Relaxed surfaces of CdGeCu2Se4 (I-42m)

Miller indices refer to the conventional cell with roughly a = 5.8 Å, c = 11.1 Å. A slab's termination, or an adsorbate's site, needn't be the most stable one. Unless it was free, the lattice is the bulk crystal's, which may come from another functional.

A (001) slab (2 Cd, 4 Cu, 2 Ge and 8 Se atoms), relaxed in r2SCAN:
16
Lattice="5.7738 0 0 0 5.7738 0 0 0 25.4619" pbc="T T F"
Cu 0 2.887 8.335
Se 4.053 1.459 8.428
Se 1.721 4.315 8.428
Cd 0 0 9.896
Ge 2.887 2.887 9.975
Se 1.539 1.556 11.462
Se 4.235 4.217 11.462
Cu 2.887 0 12.711
Cu 0 2.887 12.751
Se 4.425 1.331 14
Se 1.348 4.443 14
Ge 0 0 15.487
Cd 2.887 2.887 15.566
Se 1.166 1.428 17.034
Se 4.608 4.346 17.034
Cu 2.887 0 17.127

A (001) slab with CO added as an adsorbate (1 C, 4 Cd, 8 Cu, 4 Ge, 1 O and 16 Se atoms), relaxed in r2SCAN with the first 18 atoms held:
34
Lattice="5.7738 5.7738 0 -5.7738 5.7738 0 0 0 25.4619" pbc="T T F"
Cu 0 2.887 7.085
Cu 0 8.661 7.085
Se -4.053 4.315 7.178
Se 1.721 4.315 7.178
Se -1.721 7.233 7.178
Se 4.053 7.233 7.178
Cd 0 0 8.646
Cd 0 5.774 8.646
Ge -2.887 2.887 8.725
Ge 2.887 2.887 8.725
Se 1.539 1.556 10.212
Se -1.539 4.217 10.212
Se 1.539 7.33 10.212
Se -1.539 9.991 10.212
Cu 0 2.887 11.501
Cu -2.887 5.774 11.461
Cu 2.887 5.774 11.461
Cu 0 8.661 11.501
Se -4.405 4.419 12.744
Se -1.371 7.124 12.738
Se 1.316 4.471 12.765
Se 4.459 7.083 12.753
Ge -5.723 5.763 14.229
Ge -0.063 5.795 14.234
Cd 2.883 2.911 14.291
Cd 2.901 8.619 14.3
Se 1.311 1.332 15.741
Se -1.205 4.353 15.758
Cu 2.88 5.796 15.845
Se 1.141 7.204 15.775
Se -1.168 10.144 15.77
Cu -3.235 5.226 16.512
C -3.974 4.363 17.938
O 1.377 9.671 18.881

A (001) slab (4 Cd, 8 Cu, 4 Ge and 16 Se atoms), relaxed in r2SCAN with the first 18 atoms held:
32
Lattice="5.7738 5.7738 0 -5.7738 5.7738 0 0 0 25.4619" pbc="T T F"
Cu 0 2.887 7.085
Cu 0 8.661 7.085
Se -4.053 4.315 7.178
Se 1.721 4.315 7.178
Se -1.721 7.233 7.178
Se 4.053 7.233 7.178
Cd 0 0 8.646
Cd 0 5.774 8.646
Ge -2.887 2.887 8.725
Ge 2.887 2.887 8.725
Se 1.539 1.556 10.212
Se -1.539 4.217 10.212
Se 1.539 7.33 10.212
Se -1.539 9.991 10.212
Cu 0 2.887 11.501
Cu -2.887 5.774 11.461
Cu 2.887 5.774 11.461
Cu 0 8.661 11.501
Se 4.429 7.1 12.75
Se -4.425 4.444 12.75
Se 1.345 4.446 12.752
Se -1.35 7.104 12.75
Ge -0.002 5.777 14.232
Ge -0.003 11.542 14.233
Cd -2.886 2.886 14.311
Cd 2.883 2.887 14.315
Se 1.166 1.42 15.78
Se -1.161 4.345 15.776
Se 1.163 7.205 15.778
Se -1.169 10.121 15.78
Cu -2.884 5.77 15.873
Cu 2.882 5.773 15.869

A (001) slab (4 Cd, 8 Cu, 4 Ge and 16 Se atoms), relaxed in HSE06+D4 with the first 18 atoms held:
32
Lattice="5.7738 5.7738 0 -5.7738 5.7738 0 0 0 25.4619" pbc="T T F"
Cu 0 2.887 7.085
Cu 0 8.661 7.085
Se -4.053 4.315 7.178
Se 1.721 4.315 7.178
Se -1.721 7.233 7.178
Se 4.053 7.233 7.178
Cd 0 0 8.646
Cd 0 5.774 8.646
Ge -2.887 2.887 8.725
Ge 2.887 2.887 8.725
Se 1.539 1.556 10.212
Se -1.539 4.217 10.212
Se 1.539 7.33 10.212
Se -1.539 9.991 10.212
Cu 0 2.887 11.501
Cu -2.887 5.774 11.461
Cu 2.887 5.774 11.461
Cu 0 8.661 11.501
Se -4.434 4.457 12.739
Se 1.34 4.457 12.739
Se -1.34 7.091 12.739
Se 4.434 7.091 12.739
Ge 0 0 14.194
Cd -2.887 2.887 14.239
Cd 2.887 2.887 14.239
Ge 0 5.774 14.194
Se 1.155 1.442 15.698
Se -1.155 4.332 15.698
Se 1.155 7.215 15.698
Se -1.155 10.106 15.698
Cu -2.887 5.774 15.822
Cu 2.887 5.774 15.822

A (001) slab with CO added as an adsorbate (1 C, 4 Cd, 8 Cu, 4 Ge, 1 O and 16 Se atoms), relaxed in HSE06+D4 with the first 18 atoms held:
34
Lattice="5.7738 5.7738 0 -5.7738 5.7738 0 0 0 25.4619" pbc="T T F"
Cu 0 2.887 7.085
Cu 0 8.661 7.085
Se -4.053 4.315 7.178
Se 1.721 4.315 7.178
Se -1.721 7.233 7.178
Se 4.053 7.233 7.178
Cd 0 0 8.646
Cd 0 5.774 8.646
Ge -2.887 2.887 8.725
Ge 2.887 2.887 8.725
Se 1.539 1.556 10.212
Se -1.539 4.217 10.212
Se 1.539 7.33 10.212
Se -1.539 9.991 10.212
Cu 0 2.887 11.501
Cu -2.887 5.774 11.461
Cu 2.887 5.774 11.461
Cu 0 8.661 11.501
Se -4.417 4.435 12.732
Se -1.359 7.108 12.726
Se 4.46 7.075 12.739
Se 1.319 4.476 12.754
Cd 2.885 2.893 14.222
Ge -5.732 5.767 14.188
Ge -0.05 5.791 14.191
Cd 2.902 8.635 14.219
Se 1.28 1.358 15.672
Se -1.189 4.347 15.68
Se 1.14 7.219 15.69
Se -1.156 10.126 15.687
Cu 2.885 5.793 15.8
Cu -3.217 5.268 16.418
C -4.002 4.335 17.842
O 1.327 9.621 18.753
